Relaxed structures from a DFT study of Cl at the asymmetric 52.2° grain boundary (3 -4 0)/(2 -11 10) (Σ75) in fcc Cu

They can include metastable forms and reference structures, such as a clean host or a free molecule. Learned potentials proposed many of the starting structures, and made any amorphous part.

A form of the boundary (Cl4Cu251), relaxed in r2SCAN:
255
Lattice="9.1162 0 0.0018 2.1037 10.5187 0.0031 2.4603 0.7158 31.2383" pbc="T T T"
Cu 0 0 0
Cu 10.516 7.003 0.011
Cu 6.661 0.491 0.343
Cu 7.367 4.005 0.355
Cu 8.055 7.499 0.35
Cu 4.208 0.988 0.709
Cu 4.911 4.491 0.716
Cu 5.6 7.984 0.713
Cu 1.756 1.481 1.081
Cu 2.45 4.981 1.066
Cu 3.147 8.472 1.097
Cu 8.411 1.971 1.394
Cu 9.112 5.476 1.446
Cu 9.81 8.966 1.422
Cu 5.968 2.471 1.783
Cu 6.654 5.956 1.791
Cu 7.346 9.461 1.789
Cu 4.897 9.953 2.136
Cu 3.508 2.964 2.155
Cu 4.194 6.438 2.156
Cu 1.045 3.454 2.481
Cu 1.741 6.929 2.528
Cu 2.46 10.439 2.5
Cu 6.989 0.416 2.816
Cu 8.396 7.427 2.847
Cu 7.719 3.949 2.879
Cu 4.556 0.945 3.187
Cu 5.258 4.426 3.225
Cu 5.931 7.894 3.207
Cu 2.12 1.427 3.593
Cu 2.783 4.913 3.585
Cu 3.491 8.372 3.608
Cu 8.74 1.889 3.834
Cu 10.152 8.895 3.906
Cu 9.452 5.418 3.99
Cu 6.334 2.421 4.291
Cu 7.004 5.896 4.313
Cu 7.669 9.374 4.285
Cu 5.238 9.899 4.569
Cu 3.871 2.938 4.701
Cu 4.501 6.325 4.698
Cu 1.347 3.36 4.936
Cu 2.865 10.355 4.994
Cu 2.062 6.85 5.099
Cu 7.301 0.323 5.28
Cu 8.715 7.391 5.363
Cu 8.075 3.901 5.48
Cu 4.889 0.895 5.619
Cu 5.632 4.361 5.741
Cu 6.207 7.826 5.695
Cu 2.954 4.765 6.134
Cu 2.531 1.498 6.187
Cu 9.015 1.704 6.192
Cu 3.827 8.294 6.157
Cu 10.494 8.892 6.299
Cu 9.699 5.446 6.621
Cu 6.648 2.253 6.809
Cu 7.182 5.909 6.847
Cu 8 9.454 6.774
Cu 5.553 9.805 6.919
Cu 4.638 6.114 7.224
Cu 10.303 3.231 7.376
Cu 4.453 3.352 7.572
Cu 3.264 10.54 7.562
Cu 2.351 6.871 7.705
Cu 4.89 0.944 8.007
Cu 8.06 4.014 8.064
Cl 7.937 7.661 8.404
Cu 8.477 1.635 8.479
Cu 2.595 4.668 8.618
Cl 10.649 8.96 8.592
Cu 5.497 7.8 8.738
Cu 2.759 2.065 8.789
Cu 5.949 5.074 8.985
Cu 6.303 2.636 9.243
Cu 5.213 10.212 9.157
Cu 9.548 5.637 9.382
Cu 8.794 10.715 9.436
Cu 9.853 3.218 9.787
Cu 3.908 6.248 9.898
Cu 1.053 0.738 9.999
Cu 3.524 8.707 9.978
Cu 4.22 3.674 10.164
Cu 4.58 1.212 10.416
Cu 7.358 6.692 10.506
Cu 7.042 9.238 10.455
Cu 7.722 4.232 10.599
Cu 8.06 1.745 10.882
Cu 10.89 7.195 10.979
Cu 10.522 9.754 11.01
Cu 2.15 4.767 11.1
Cu 2.485 2.266 11.329
Cu 5.278 7.757 11.408
Cu 5.612 5.255 11.541
Cu 4.904 10.261 11.508
Cu 5.968 2.781 11.775
Cu 8.426 10.758 11.901
Cu 9.137 5.761 12.004
Cu 8.784 8.245 11.952
Cu 9.481 3.286 12.255
Cu 9.82 0.779 12.419
Cu 3.541 6.284 12.516
Cu 3.158 8.761 12.456
Cu 3.874 3.807 12.703
Cu 4.223 1.295 12.875
Cu 6.683 9.282 12.93
Cu 7.021 6.788 12.993
Cu 7.378 4.306 13.161
Cu 7.707 1.811 13.341
Cu 10.165 9.8 13.435
Cu 10.525 7.297 13.492
Cu 10.883 4.819 13.644
Cu 2.118 2.327 13.808
Cu 4.568 10.325 13.931
Cu 4.924 7.82 13.969
Cu 5.276 5.335 14.108
Cu 5.616 2.844 14.269
Cu 8.07 10.847 14.38
Cu 8.418 8.324 14.469
Cu 8.774 5.835 14.579
Cu 9.118 3.351 14.754
Cu 9.468 0.844 14.857
Cu 11.926 8.846 14.947
Cu 3.166 6.357 15.059
Cu 3.517 3.871 15.223
Cu 3.869 1.366 15.344
Cu 6.328 9.361 15.417
Cu 6.671 6.864 15.539
Cu 7.016 4.379 15.699
Cu 7.358 1.882 15.82
Cu 9.818 9.877 15.894
Cu 10.169 7.371 16.015
Cu 10.521 4.886 16.178
Cu 1.76 2.396 16.29
Cu 4.219 10.398 16.381
Cu 4.568 7.892 16.483
Cu 4.913 5.408 16.659
Cu 5.268 2.918 16.769
Cu 5.617 0.396 16.858
Cu 8.07 8.398 16.968
Cu 8.411 5.907 17.129
Cu 9.118 0.918 17.307
Cu 8.763 3.422 17.269
Cu 11.568 8.916 17.429
Cu 2.804 6.423 17.594
Cu 3.162 3.946 17.745
Cu 3.521 1.442 17.803
Cu 5.979 9.432 17.896
Cu 6.308 6.937 18.077
Cu 6.665 4.455 18.244
Cu 7.004 1.96 18.308
Cu 9.464 9.948 18.363
Cu 9.812 7.436 18.535
Cu 10.145 4.958 18.722
Cu 10.528 2.482 18.781
Cu 3.867 10.464 18.819
Cu 4.206 7.957 18.982
Cu 4.55 5.481 19.234
Cu 5.26 0.485 19.337
Cu 4.903 2.997 19.286
Cu 7.718 8.462 19.463
Cu 8.783 0.982 19.73
Cu 8.074 5.988 19.696
Cu 8.408 3.486 19.83
Cu 11.202 8.977 19.909
Cu 11.536 6.476 20.138
Cu 3.164 1.489 20.228
Cu 2.797 4.047 20.259
Cu 5.627 9.498 20.355
Cu 5.964 7.011 20.639
Cu 6.328 4.551 20.732
Cu 6.644 2.005 20.783
Cu 9.106 10.03 20.822
Cu 9.466 7.569 21.073
Cu 12.633 10.504 21.239
Cu 10.162 2.536 21.26
Cu 9.779 4.994 21.34
Cu 3.833 8.024 21.451
Cu 4.893 0.527 21.802
Cu 4.138 5.605 21.855
Cu 7.383 8.607 21.994
Cu 8.473 1.031 22.08
Cu 7.738 6.168 22.252
Cu 10.928 9.178 22.449
Cu 8.189 3.442 22.5
Cl 3.038 2.283 22.645
Cu 11.091 6.574 22.62
Cl 5.749 3.581 22.833
Cu 5.209 9.607 22.758
Cu 5.626 7.229 23.173
Cu 8.796 10.298 23.231
Cu 11.335 4.372 23.532
Cu 10.422 0.703 23.676
Cu 9.233 7.891 23.665
Cu 3.384 8.011 23.862
Cu 9.048 5.129 24.013
Cu 8.134 1.437 24.319
Cu 6.504 5.333 24.39
Cu 7.038 8.989 24.428
Cu 5.686 1.788 24.463
Cu 3.988 5.796 24.616
Cu 3.193 2.35 24.938
Cu 4.671 9.538 25.045
Cu 9.859 2.949 25.08
Cu 10.733 6.478 25.103
Cu 11.155 9.744 25.051
Cu 7.479 3.417 25.543
Cu 8.054 6.882 25.496
Cu 8.797 10.348 25.619
Cu 5.611 7.341 25.757
Cu 4.971 3.851 25.874
Cu 6.386 10.919 25.957
Cu 11.625 4.393 26.139
Cu 10.822 0.887 26.243
Cu 12.34 7.883 26.302
Cu 9.186 4.918 26.539
Cu 9.815 8.304 26.537
Cu 8.448 1.344 26.669
Cu 6.682 5.347 26.925
Cu 7.352 8.822 26.946
Cu 6.017 1.869 26.953
Cu 4.235 5.825 27.247
Cu 3.535 2.348 27.332
Cu 4.947 9.354 27.403
Cu 10.195 2.87 27.629
Cu 11.566 9.816 27.644
Cu 10.903 6.33 27.653
Cu 7.755 3.348 28.03
Cu 8.428 6.816 28.013
Cu 9.13 10.297 28.051
Cu 5.29 3.815 28.391
Cu 5.968 7.293 28.358
Cu 6.697 10.827 28.421
Cu 11.227 0.804 28.737
Cu 11.945 4.314 28.71
Cu 12.642 7.788 28.757
Cu 8.789 1.29 29.102
Cu 9.492 4.805 29.082
Cu 10.179 8.279 29.083
Cu 6.34 1.781 29.448
Cu 7.033 5.287 29.447
Cu 7.718 8.772 29.454
Cu 3.876 2.277 29.815
Cu 4.574 5.767 29.792
Cu 5.275 9.272 29.844
Cu 10.539 2.77 30.141
Cu 11.236 6.262 30.171
Cu 11.931 9.762 30.156
Cu 8.086 3.259 30.525
Cu 8.776 6.751 30.522
Cu 9.478 10.255 30.529
Cu 5.632 3.744 30.888
Cu 6.319 7.238 30.883
Cu 7.025 10.752 30.895
Cu 3.17 4.24 31.227

A form of the boundary (Cl4Cu249), relaxed in r2SCAN:
253
Lattice="9.1162 0 -0.003 2.1037 10.5187 0.0039 2.837 0.6564 31.0516" pbc="T T T"
Cu 0 0 0
Cu 10.519 7.011 0.013
Cu 6.661 0.49 0.358
Cu 7.366 4.005 0.358
Cu 8.059 7.499 0.358
Cu 4.206 0.987 0.708
Cu 4.911 4.489 0.718
Cu 5.603 7.987 0.716
Cu 1.756 1.475 1.072
Cu 2.449 4.984 1.064
Cu 3.15 8.476 1.082
Cu 8.41 1.963 1.407
Cu 9.116 5.478 1.439
Cu 9.81 8.971 1.432
Cu 5.964 2.465 1.786
Cu 6.66 5.962 1.787
Cu 7.347 9.46 1.794
Cu 3.506 2.963 2.149
Cu 4.2 6.444 2.147
Cu 4.898 9.952 2.128
Cu 1.049 3.448 2.472
Cu 1.742 6.942 2.525
Cu 2.456 10.434 2.505
Cu 6.994 0.41 2.843
Cu 7.722 3.942 2.863
Cu 8.405 7.431 2.869
Cu 4.551 0.937 3.197
Cu 5.263 4.433 3.222
Cu 5.94 7.895 3.228
Cu 2.104 1.42 3.579
Cu 2.791 4.925 3.57
Cu 3.491 8.385 3.584
Cu 8.751 1.886 3.855
Cu 10.151 8.897 3.941
Cu 9.457 5.415 3.963
Cu 6.336 2.415 4.281
Cu 7.012 5.892 4.304
Cu 7.673 9.374 4.285
Cu 5.235 9.888 4.565
Cu 3.878 2.933 4.673
Cu 4.514 6.351 4.689
Cu 1.367 3.388 4.932
Cu 2.824 10.348 5.019
Cu 2.066 6.861 5.07
Cu 7.326 0.329 5.324
Cu 8.074 3.89 5.417
Cu 8.734 7.358 5.404
Cu 4.925 0.906 5.645
Cu 5.639 4.371 5.729
Cu 6.228 7.779 5.771
Cu 2.539 1.438 6.081
Cu 3.04 4.792 6.1
Cu 3.813 8.316 6.113
Cu 9.059 1.764 6.235
Cu 10.484 8.874 6.418
Cu 9.715 5.382 6.596
Cu 7.958 9.31 6.714
Cu 6.686 2.285 6.785
Cu 7.258 5.858 6.868
Cu 5.598 9.821 6.904
Cu 4.715 6.148 7.234
Cu 4.427 3.115 7.397
Cu 1.429 3.202 7.36
Cu 3.302 10.509 7.509
Cu 2.273 6.819 7.588
Cu 8.212 3.856 7.994
Cu 8.849 7.344 7.969
Cu 5.085 0.793 8.063
Cu 6.298 7.7 8.392
Cu 8.49 1.43 8.493
Cu 2.832 4.645 8.572
Cu 2.904 1.81 8.724
Cl 9.245 9.637 8.764
Cu 6.145 5.056 8.905
Cu 6.408 2.578 9.216
Cl 3.02 8.395 9.165
Cu 5.314 9.89 9.183
Cu 9.709 5.504 9.287
Cu 10.016 3.088 9.712
Cu 4.183 6.23 9.828
Cu 1.201 0.64 9.947
Cu 4.382 3.628 10.084
Cu 7.635 6.657 10.241
Cu 7.325 9.179 10.286
Cu 4.69 1.156 10.392
Cu 7.894 4.164 10.517
Cu 10.997 7.147 10.846
Cu 8.218 1.719 10.857
Cu 10.629 9.736 10.863
Cu 2.319 4.716 11.015
Cu 5.549 7.775 11.236
Cu 2.635 2.227 11.265
Cu 5.81 5.24 11.439
Cu 5.109 10.251 11.48
Cu 6.124 2.745 11.696
Cu 8.584 10.761 11.834
Cu 9.3 5.718 11.899
Cu 8.953 8.191 11.861
Cu 9.655 3.268 12.198
Cu 9.983 0.737 12.333
Cu 3.345 8.745 12.316
Cu 3.743 6.281 12.376
Cu 4.045 3.783 12.629
Cu 4.404 1.288 12.834
Cu 6.891 9.26 12.815
Cu 7.205 6.749 12.872
Cu 7.542 4.282 13.068
Cu 7.881 1.788 13.286
Cu 10.344 9.762 13.301
Cu 10.723 7.262 13.361
Cu 11.071 4.804 13.556
Cu 2.287 2.3 13.737
Cu 5.108 7.8 13.816
Cu 4.742 10.301 13.847
Cu 5.453 5.307 14.016
Cu 5.798 2.833 14.205
Cu 8.253 10.82 14.303
Cu 8.603 8.288 14.357
Cu 8.953 5.806 14.477
Cu 9.297 3.331 14.687
Cu 9.645 0.818 14.771
Cu 12.111 8.815 14.829
Cu 3.354 6.328 14.954
Cu 3.689 3.851 15.157
Cu 4.042 1.345 15.28
Cu 6.503 9.329 15.297
Cu 6.842 6.834 15.421
Cu 7.204 4.354 15.632
Cu 7.543 1.859 15.755
Cu 10.004 9.843 15.773
Cu 10.358 7.338 15.895
Cu 10.692 4.86 16.098
Cu 1.936 2.374 16.223
Cu 4.402 10.371 16.281
Cu 4.75 7.858 16.365
Cu 5.094 5.383 16.576
Cu 5.794 0.369 16.749
Cu 5.444 2.9 16.695
Cu 8.249 8.356 16.847
Cu 8.594 5.882 17.037
Cu 9.304 0.888 17.205
Cu 8.938 3.388 17.237
Cu 11.76 8.888 17.315
Cu 2.975 6.385 17.497
Cu 3.323 3.926 17.691
Cu 3.703 1.427 17.752
Cu 6.165 9.4 17.767
Cu 6.504 6.906 17.984
Cu 7.156 1.929 18.238
Cu 6.842 4.44 18.181
Cu 9.642 9.901 18.218
Cu 10.002 7.406 18.423
Cu 10.702 2.444 18.736
Cu 10.304 4.908 18.677
Cu 4.063 10.452 18.72
Cu 4.392 7.921 18.854
Cu 5.463 0.427 19.218
Cu 5.094 2.998 19.191
Cu 4.747 5.47 19.153
Cu 7.923 8.444 19.356
Cu 8.938 0.938 19.572
Cu 8.237 5.949 19.613
Cu 8.497 3.414 19.816
Cu 11.412 8.961 19.787
Cu 11.728 6.473 20.037
Cu 3.418 1.452 20.19
Cu 3.05 4.041 20.206
Cu 5.829 9.47 20.196
Cu 6.153 7.024 20.535
Cu 9.357 10.033 20.661
Cu 6.722 2.01 20.767
Cu 6.411 4.531 20.811
Cu 9.665 7.561 20.968
Cu 12.846 10.549 21.105
Cu 9.863 4.959 21.224
Cu 4.031 8.101 21.34
Cu 4.338 5.685 21.765
Cu 7.638 8.61 21.836
Cu 8.733 1.298 21.87
Cl 11.026 2.793 21.887
Cu 7.902 6.132 22.147
Cl 4.802 1.551 22.288
Cu 11.143 9.378 22.328
Cu 11.215 6.543 22.481
Cu 5.556 9.759 22.56
Cu 7.748 3.489 22.66
Cu 8.962 10.395 22.99
Cu 5.198 3.844 23.084
Cu 5.835 7.332 23.059
Cu 10.744 0.68 23.543
Cu 11.773 4.37 23.465
Cu 12.618 7.987 23.692
Cu 9.619 8.074 23.656
Cu 9.332 5.041 23.818
Cu 8.449 1.368 24.148
Cu 6.788 5.331 24.184
Cu 6.088 1.879 24.339
Cu 7.36 8.904 24.267
Cu 4.331 5.806 24.456
Cu 3.563 2.314 24.634
Cu 4.988 9.424 24.818
Cu 10.233 2.873 24.939
Cu 11.007 6.397 24.952
Cu 11.508 9.751 24.972
Cu 7.818 3.41 25.281
Cu 8.407 6.817 25.324
Cu 9.122 10.283 25.407
Cu 5.312 3.831 25.648
Cu 5.972 7.299 25.635
Cu 6.721 10.86 25.728
Cu 11.223 0.841 26.034
Cu 11.981 4.328 25.982
Cu 12.679 7.801 26.12
Cu 9.533 4.837 26.364
Cu 10.169 8.256 26.379
Cu 8.812 1.3 26.487
Cu 7.035 5.296 26.748
Cu 6.374 1.814 26.767
Cu 7.711 8.773 26.772
Cu 3.896 2.292 27.111
Cu 4.59 5.773 27.09
Cu 5.295 9.302 27.197
Cu 10.556 2.803 27.468
Cu 11.255 6.263 27.483
Cu 11.942 9.769 27.473
Cu 8.107 3.294 27.824
Cu 8.784 6.756 27.83
Cu 9.495 10.251 27.855
Cu 5.642 3.757 28.183
Cu 6.324 7.247 28.189
Cu 7.053 10.779 28.209
Cu 11.59 0.754 28.548
Cu 12.304 4.247 28.527
Cu 12.998 7.74 28.58
Cu 9.149 1.236 28.924
Cu 9.847 4.744 28.905
Cu 10.541 8.226 28.903
Cu 6.699 1.729 29.258
Cu 7.387 5.227 29.265
Cu 8.083 8.724 29.266
Cu 4.237 2.217 29.62
Cu 4.931 5.711 29.613
Cu 5.637 9.226 29.645
Cu 10.896 2.713 29.97
Cu 11.598 6.205 29.988
Cu 12.291 9.713 29.981
Cu 8.444 3.201 30.337
Cu 9.136 6.699 30.334
Cu 9.841 10.201 30.344
Cu 5.987 3.689 30.694
Cu 6.681 7.184 30.694
Cu 7.386 10.699 30.694
Cu 12.644 4.178 31.036

A form of the boundary (Cl4Cu247), relaxed in r2SCAN:
251
Lattice="9.1162 0 -0.0032 2.1037 10.5187 0.009 1.8688 -0.5586 30.807" pbc="T T T"
Cu 0 0 0
Cu 9.811 3.538 -0.003
Cu 10.515 7.009 0.001
Cu 6.666 0.491 0.373
Cu 7.367 4.001 0.358
Cu 8.059 7.498 0.364
Cu 4.206 0.983 0.694
Cu 4.909 4.492 0.711
Cu 5.603 7.99 0.712
Cu 1.756 1.482 1.07
Cu 2.45 4.98 1.066
Cu 3.14 8.48 1.062
Cu 8.417 1.971 1.444
Cu 9.109 5.468 1.441
Cu 9.809 8.973 1.425
Cu 5.962 2.463 1.773
Cu 6.653 5.956 1.798
Cu 7.363 9.459 1.805
Cu 3.513 2.961 2.14
Cu 4.195 6.447 2.143
Cu 4.893 9.955 2.118
Cu 1.05 3.451 2.501
Cu 1.733 6.921 2.513
Cu 2.452 10.467 2.497
Cu 7.012 0.435 2.884
Cu 7.704 3.932 2.862
Cu 8.398 7.414 2.867
Cu 4.548 0.917 3.163
Cu 5.253 4.429 3.228
Cu 5.94 7.911 3.196
Cu 2.125 1.443 3.568
Cu 2.799 4.913 3.574
Cu 3.463 8.391 3.552
Cu 10.146 8.903 3.881
Cu 8.78 1.938 3.971
Cu 9.432 5.375 3.972
Cu 6.284 2.405 4.254
Cu 6.985 5.881 4.32
Cu 7.725 9.375 4.317
Cu 5.218 9.87 4.571
Cu 3.873 2.923 4.689
Cu 4.52 6.37 4.664
Cu 0.72 -0.082 4.953
Cu 1.431 3.396 5.008
Cu 2.016 6.794 5.066
Cu 7.42 0.423 5.399
Cu 7.993 3.849 5.385
Cu 8.724 7.331 5.386
Cu 4.86 0.812 5.578
Cu 6.271 7.848 5.672
Cu 5.557 4.406 5.824
Cu 3.727 8.286 6.009
Cu 2.48 1.402 6.087
Cu 3.078 4.866 6.133
Cu 10.49 8.835 6.241
Cu 9.705 5.162 6.55
Cu 9.259 2.047 6.57
Cu 6.482 2.294 6.696
Cu 7.246 5.814 6.848
Cu 8.139 9.427 6.828
Cu 5.435 9.797 6.971
Cu 4.724 6.293 7.22
Cu 4.136 2.973 7.286
Cu 3.026 10.319 7.352
Cu 2.231 6.656 7.712
Cu 4.846 0.771 7.931
Cu 7.973 3.688 7.911
Cu 7.857 0.713 8.005
Cu 2.03 3.909 8.168
Cu 2.478 1.386 8.534
Cl 8.204 7.213 8.494
Cu 10.402 8.835 8.541
Cu 5.703 4.523 8.632
Cl 5.211 8.166 8.58
Cu 6.186 2.2 9.153
Cu 9.353 5.172 9.234
Cu 9.484 2.464 9.355
Cu 8.42 10.049 9.371
Cu 3.513 5.508 9.592
Cu 0.678 0.026 9.718
Cu 3.897 3.047 9.814
Cu 3.195 8.033 9.758
Cu 4.248 0.603 10.228
Cu 7.073 6.083 10.309
Cu 7.541 3.69 10.416
Cu 6.691 8.616 10.37
Cu 7.78 1.112 10.64
Cu 10.625 6.641 10.745
Cu 1.797 4.087 10.792
Cu 10.229 9.121 10.876
Cu 2.128 1.612 11.012
Cu 5.307 4.61 11.223
Cu 4.578 9.65 11.235
Cu 4.947 7.066 11.314
Cu 5.682 2.166 11.555
Cu 8.892 5.182 11.834
Cu 8.481 7.64 11.797
Cu 8.106 10.143 11.752
Cu 9.19 2.662 11.982
Cu 9.534 0.162 12.191
Cu 3.211 5.618 12.267
Cu 2.887 8.142 12.268
Cu 3.553 3.156 12.399
Cu 3.893 0.668 12.642
Cu 6.727 6.152 12.793
Cu 6.342 8.651 12.765
Cu 7.089 3.695 12.931
Cu 7.423 1.185 13.104
Cu 10.24 6.69 13.299
Cu 9.874 9.188 13.271
Cu 10.59 4.191 13.4
Cu 1.813 1.71 13.552
Cu 4.256 9.694 13.709
Cu 4.6 7.167 13.801
Cu 4.962 4.689 13.852
Cu 5.316 2.217 14.019
Cu 7.759 10.222 14.183
Cu 8.114 7.707 14.294
Cu 8.481 5.221 14.385
Cu 8.828 2.737 14.497
Cu 9.177 0.226 14.641
Cu 2.855 5.719 14.849
Cu 11.624 8.217 14.763
Cu 3.214 3.236 14.972
Cu 3.554 0.733 15.096
Cu 6.005 8.725 15.231
Cu 6.361 6.229 15.336
Cu 6.717 3.76 15.473
Cu 7.073 1.264 15.577
Cu 9.524 9.256 15.712
Cu 9.864 6.752 15.836
Cu 1.454 1.772 16.045
Cu 10.223 4.27 15.959
Cu 3.901 9.762 16.168
Cu 4.25 7.251 16.311
Cu 4.596 4.768 16.423
Cu 4.964 2.281 16.514
Cu 5.319 -0.234 16.625
Cu 7.762 7.771 16.789
Cu 8.478 2.821 17.007
Cu 8.116 5.3 16.957
Cu 8.822 0.295 17.099
Cu 11.265 8.278 17.257
Cu 2.488 5.798 17.408
Cu 3.204 0.801 17.537
Cu 2.838 3.299 17.509
Cu 5.655 8.803 17.704
Cu 5.989 6.293 17.877
Cu 6.736 1.338 18.043
Cu 6.351 3.837 18.016
Cu 9.185 9.321 18.166
Cu 9.525 6.833 18.409
Cu 10.191 1.846 18.54
Cu 9.867 4.371 18.542
Cu 3.543 9.826 18.617
Cu 3.888 7.327 18.826
Cu 4.597 2.348 19.011
Cu 4.186 4.807 18.974
Cu 4.972 -0.154 19.056
Cu 7.396 7.822 19.253
Cu 8.131 2.922 19.495
Cu 8.5 0.339 19.573
Cu 7.771 5.378 19.586
Cu 10.95 8.376 19.796
Cu 2.849 0.867 19.932
Cu 11.281 5.901 20.016
Cu 2.453 3.348 20.063
Cu 5.298 8.876 20.168
Cu 6.387 1.373 20.438
Cu 5.537 6.299 20.392
Cu 6.005 3.906 20.499
Cu 8.83 9.385 20.58
Cu 9.883 1.956 21.05
Cu 9.181 6.942 20.994
Cu 12.4 9.963 21.09
Cu 9.565 4.481 21.216
Cu 4.658 -0.061 21.438
Cu 3.594 7.524 21.454
Cu 3.725 4.816 21.574
Cu 6.892 7.789 21.655
Cl 7.867 1.823 22.228
Cu 7.375 5.466 22.177
Cu 2.676 1.153 22.267
Cl 4.873 2.775 22.315
Cu 10.6 8.603 22.274
Cu 11.048 6.08 22.64
Cu 5.221 9.276 22.803
Cu 5.105 6.3 22.897
Cu 8.232 9.218 22.878
Cu 10.847 3.333 23.097
Cu 10.052 -0.331 23.456
Cu 8.942 7.015 23.522
Cu 8.354 3.695 23.588
Cu 7.643 0.191 23.837
Cu 4.939 0.561 23.98
Cu 5.832 4.175 23.96
Cu 6.596 7.694 24.113
Cu 3.819 7.941 24.239
Cu 3.373 4.827 24.258
Cu 2.588 1.153 24.567
Cu 10 5.123 24.675
Cu 10.598 8.587 24.722
Cu 9.351 1.703 24.799
Cu 7.521 5.583 24.984
Cu 6.807 2.141 25.136
Cu 8.218 9.176 25.23
Cu 4.354 2.658 25.422
Cu 5.085 6.139 25.423
Cu 5.658 9.566 25.41
Cu 11.062 3.194 25.742
Cu 10.254 -0.449 25.846
Cu 11.647 6.593 25.8
Cu 8.558 3.619 26.144
Cu 9.204 7.066 26.119
Cu 7.86 0.118 26.238
Cu 5.353 0.614 26.491
Cu 6.093 4.107 26.488
Cu 6.794 7.584 26.554
Cu 3.646 4.614 26.837
Cu 4.297 8.051 26.837
Cu 2.932 1.085 26.927
Cu 10.278 5.075 27.234
Cu 10.953 8.546 27.241
Cu 9.615 1.597 27.256
Cu 7.138 2.077 27.612
Cu 7.825 5.56 27.58
Cu 8.53 9.072 27.645
Cu 4.68 2.575 27.941
Cu 5.374 6.056 27.946
Cu 6.066 9.554 27.925
Cu 10.626 -0.479 28.311
Cu 11.345 3.068 28.295
Cu 12.028 6.538 28.307
Cu 8.185 0.034 28.69
Cu 8.883 3.542 28.665
Cu 9.565 7.028 28.668
Cu 5.715 0.529 29.003
Cu 6.425 4.033 29.011
Cu 7.116 7.525 29.035
Cu 3.269 1.015 29.383
Cu 3.968 4.521 29.368
Cu 4.66 8.018 29.365
Cu 9.937 1.509 29.746
Cu 10.628 5.009 29.743
Cu 11.322 8.507 29.738
Cu 7.475 1.999 30.096
Cu 8.169 5.497 30.098
Cu 8.872 9.006 30.114
Cu 5.019 2.491 30.444
Cu 5.711 5.987 30.45
Cu 6.412 9.498 30.435
